Relaxed surfaces of CsScS2 (C2/c)

Miller indices refer to the conventional cell with roughly a = 7.6 Å, b = 12.3 Å, c = 6.5 Å, beta = 114.2°. A slab's termination, or an adsorbate's site, needn't be the most stable one. Unless it was free, the lattice is the bulk crystal's, which may come from another functional.

A (100) slab (6 Cs, 12 S and 6 Sc atoms), relaxed in r2SCAN:
24
Lattice="6.4982 0 0 0 11.8943 0 0 0 26.5856" pbc="T T F"
S 3.07 1.427 8.611
S 6.319 10.467 8.611
Sc 4.799 0.12 9.712
Cs 1.191 4.059 9.732
Cs 4.44 7.835 9.732
Sc 1.55 11.774 9.712
S 0.009 1.2 11.099
S 3.258 10.694 11.099
S 4.411 4.801 11.883
S 1.162 7.093 11.883
Cs 2.913 1.677 13.293
Sc 6.162 5.791 13.293
Sc 2.913 6.104 13.293
Cs 6.162 10.218 13.293
S 1.414 4.801 14.702
S 4.663 7.093 14.702
S 5.817 1.2 15.487
S 2.568 10.694 15.487
Sc 1.026 0.12 16.874
Cs 4.635 4.059 16.854
Cs 1.386 7.835 16.854
Sc 4.276 11.774 16.874
S 2.756 1.427 17.975
S 6.005 10.467 17.975
